Relaxed structures: Ni8In2P

In Ni8In2P, one P atom in 4 was replaced by S, As or Se. All runs used one cell of 44 atoms, in which the atoms and the lattice relaxed.

Ni8In2P (P4/mmm), relaxed in r2SCAN+rVV10+SOC:
{"group": "P4/mmm", "cell": {"a": 3.65, "c": 10.05}, "sites": [["In", "2h", 0.5, 0.5, 0.3135], ["Ni", "2e", 0, 0.5, 0.5], ["Ni", "2g", 0, 0, 0.3182], ["Ni", "4i", 0, 0.5, 0.1255], ["P", "1a", 0, 0, 0]]}

Ni8In2P (P4/mmm), relaxed in HSE06:
{"group": "P4/mmm", "cell": {"a": 3.643, "c": 10.18}, "sites": [["In", "2h", 0.5, 0.5, 0.3143], ["Ni", "2e", 0, 0.5, 0.5], ["Ni", "2g", 0, 0, 0.3143], ["Ni", "4i", 0, 0.5, 0.1238], ["P", "1a", 0, 0, 0]]}

S substituting for P in Ni8In2P (P4/mmm), 1 in 4, relaxed in r2SCAN:
{"group": "I4/mmm", "cell": {"a": 7.322, "c": 20.192}, "sites": [["In", "16m", 0.2499, 0.2499, 0.343], ["Ni", "4e", 0, 0, 0.1605], ["Ni", "4e", 0, 0, 0.3407], ["Ni", "8g", 0, 0.5, 0.158], ["Ni", "16n", 0, 0.2493, 0.0628], ["Ni", "16n", 0, 0.2502, 0.4374], ["Ni", "16n", 0, 0.2511, 0.25], ["P", "2b", 0, 0, 0.5], ["P", "4c", 0, 0.5, 0], ["S", "2a", 0, 0, 0]]}

S substituting for P in Ni8In2P (P4/mmm), 1 in 4, relaxed in PBEsol:
{"group": "I4/mmm", "cell": {"a": 7.303, "c": 20.086}, "sites": [["In", "16m", 0.25, 0.25, 0.1569], ["Ni", "4e", 0, 0, 0.1603], ["Ni", "4e", 0, 0, 0.3407], ["Ni", "8g", 0, 0.5, 0.158], ["Ni", "16n", 0, 0.2488, 0.0626], ["Ni", "16n", 0, 0.2502, 0.4373], ["Ni", "16n", 0, 0.251, 0.25], ["P", "2b", 0, 0, 0.5], ["P", "4c", 0, 0.5, 0], ["S", "2a", 0, 0, 0]]}

S substituting for P in Ni8In2P (P4/mmm), 1 in 4, relaxed in r2SCAN+rVV10+SOC:
{"group": "I4/mmm", "cell": {"a": 7.298, "c": 20.112}, "sites": [["In", "16m", 0.2499, 0.2499, 0.343], ["Ni", "4e", 0, 0, 0.1604], ["Ni", "4e", 0, 0, 0.3407], ["Ni", "8g", 0, 0.5, 0.158], ["Ni", "16n", 0, 0.2492, 0.063], ["Ni", "16n", 0, 0.2502, 0.4372], ["Ni", "16n", 0, 0.2511, 0.25], ["P", "2b", 0, 0, 0.5], ["P", "4c", 0, 0.5, 0], ["S", "2a", 0, 0, 0]]}

S substituting for P in Ni8In2P (P4/mmm), 1 in 4, relaxed in HSE06:
{"group": "I4/mmm", "cell": {"a": 7.289, "c": 20.345}, "sites": [["In", "16m", 0.2498, 0.2498, 0.3425], ["Ni", "4e", 0, 0, 0.1584], ["Ni", "4e", 0, 0, 0.3428], ["Ni", "8g", 0, 0.5, 0.156], ["Ni", "16n", 0, 0.2489, 0.0621], ["Ni", "16n", 0, 0.2503, 0.438], ["Ni", "16n", 0, 0.2509, 0.2499], ["P", "2b", 0, 0, 0.5], ["P", "4c", 0, 0.5, 0], ["S", "2a", 0, 0, 0]]}

As substituting for P in Ni8In2P (P4/mmm), 1 in 4, relaxed in r2SCAN:
{"group": "I4/mmm", "cell": {"a": 7.358, "c": 20.174}, "sites": [["As", "2a", 0, 0, 0], ["In", "16m", 0.2493, 0.2493, 0.3428], ["Ni", "4e", 0, 0, 0.1592], ["Ni", "4e", 0, 0, 0.3405], ["Ni", "8g", 0, 0.5, 0.1602], ["Ni", "16n", 0, 0.2489, 0.4373], ["Ni", "16n", 0, 0.2496, 0.2498], ["Ni", "16n", 0, 0.2577, 0.0647], ["P", "2b", 0, 0, 0.5], ["P", "4c", 0, 0.5, 0]]}

As substituting for P in Ni8In2P (P4/mmm), 1 in 4, relaxed in PBEsol:
{"group": "I4/mmm", "cell": {"a": 7.339, "c": 20.073}, "sites": [["As", "2a", 0, 0, 0], ["In", "16m", 0.2493, 0.2493, 0.3428], ["Ni", "4e", 0, 0, 0.1592], ["Ni", "4e", 0, 0, 0.3406], ["Ni", "8g", 0, 0.5, 0.1602], ["Ni", "16n", 0, 0.2489, 0.4372], ["Ni", "16n", 0, 0.2496, 0.2498], ["Ni", "16n", 0, 0.2575, 0.0647], ["P", "2b", 0, 0, 0.5], ["P", "4c", 0, 0.5, 0]]}

As substituting for P in Ni8In2P (P4/mmm), 1 in 4, relaxed in r2SCAN+rVV10+SOC:
{"group": "I4/mmm", "cell": {"a": 7.333, "c": 20.096}, "sites": [["As", "2a", 0, 0, 0], ["In", "16m", 0.2493, 0.2493, 0.3427], ["Ni", "4e", 0, 0, 0.1592], ["Ni", "4e", 0, 0, 0.3406], ["Ni", "8g", 0, 0.5, 0.1602], ["Ni", "16n", 0, 0.2489, 0.4371], ["Ni", "16n", 0, 0.2496, 0.2498], ["Ni", "16n", 0, 0.2575, 0.0649], ["P", "2b", 0, 0, 0.5], ["P", "4c", 0, 0.5, 0]]}

As substituting for P in Ni8In2P (P4/mmm), 1 in 4, relaxed in HSE06:
{"group": "I4/mmm", "cell": {"a": 7.32, "c": 20.354}, "sites": [["As", "2a", 0, 0, 0], ["In", "16m", 0.2493, 0.2493, 0.3424], ["Ni", "4e", 0, 0, 0.1571], ["Ni", "4e", 0, 0, 0.3425], ["Ni", "8g", 0, 0.5, 0.1582], ["Ni", "16n", 0, 0.2488, 0.438], ["Ni", "16n", 0, 0.2496, 0.2498], ["Ni", "16n", 0, 0.2575, 0.0639], ["P", "2b", 0, 0, 0.5], ["P", "4c", 0, 0.5, 0]]}

Se substituting for P in Ni8In2P (P4/mmm), 1 in 4, relaxed in r2SCAN:
{"group": "I4/mmm", "cell": {"a": 7.358, "c": 20.197}, "sites": [["In", "16m", 0.2491, 0.2491, 0.3425], ["Ni", "4e", 0, 0, 0.1605], ["Ni", "4e", 0, 0, 0.3404], ["Ni", "8g", 0, 0.5, 0.1593], ["Ni", "16n", 0, 0.249, 0.4372], ["Ni", "16n", 0, 0.2506, 0.2498], ["Ni", "16n", 0, 0.2576, 0.0652], ["P", "2b", 0, 0, 0.5], ["P", "4c", 0, 0.5, 0], ["Se", "2a", 0, 0, 0]]}

Se substituting for P in Ni8In2P (P4/mmm), 1 in 4, relaxed in PBEsol:
{"group": "I4/mmm", "cell": {"a": 7.338, "c": 20.091}, "sites": [["In", "16m", 0.2492, 0.2492, 0.3425], ["Ni", "4e", 0, 0, 0.1603], ["Ni", "4e", 0, 0, 0.3405], ["Ni", "8g", 0, 0.5, 0.1594], ["Ni", "16n", 0, 0.2491, 0.4372], ["Ni", "16n", 0, 0.2505, 0.2498], ["Ni", "16n", 0, 0.2571, 0.065], ["P", "2b", 0, 0, 0.5], ["P", "4c", 0, 0.5, 0], ["Se", "2a", 0, 0, 0]]}

Se substituting for P in Ni8In2P (P4/mmm), 1 in 4, relaxed in r2SCAN+rVV10+SOC:
{"group": "I4/mmm", "cell": {"a": 7.332, "c": 20.12}, "sites": [["In", "16m", 0.2491, 0.2491, 0.3424], ["Ni", "4e", 0, 0, 0.1604], ["Ni", "4e", 0, 0, 0.3405], ["Ni", "8g", 0, 0.5, 0.1594], ["Ni", "16n", 0, 0.2491, 0.4371], ["Ni", "16n", 0, 0.2506, 0.2498], ["Ni", "16n", 0, 0.2573, 0.0653], ["P", "2b", 0, 0, 0.5], ["P", "4c", 0, 0.5, 0], ["Se", "2a", 0, 0, 0]]}

Se substituting for P in Ni8In2P (P4/mmm), 1 in 4, relaxed in HSE06:
{"group": "I4/mmm", "cell": {"a": 7.324, "c": 20.349}, "sites": [["In", "16m", 0.2491, 0.2491, 0.3419], ["Ni", "4e", 0, 0, 0.1583], ["Ni", "4e", 0, 0, 0.3425], ["Ni", "8g", 0, 0.5, 0.1573], ["Ni", "16n", 0, 0.2491, 0.4378], ["Ni", "16n", 0, 0.2505, 0.2497], ["Ni", "16n", 0, 0.2569, 0.0644], ["P", "2b", 0, 0, 0.5], ["P", "4c", 0, 0.5, 0], ["Se", "2a", 0, 0, 0]]}
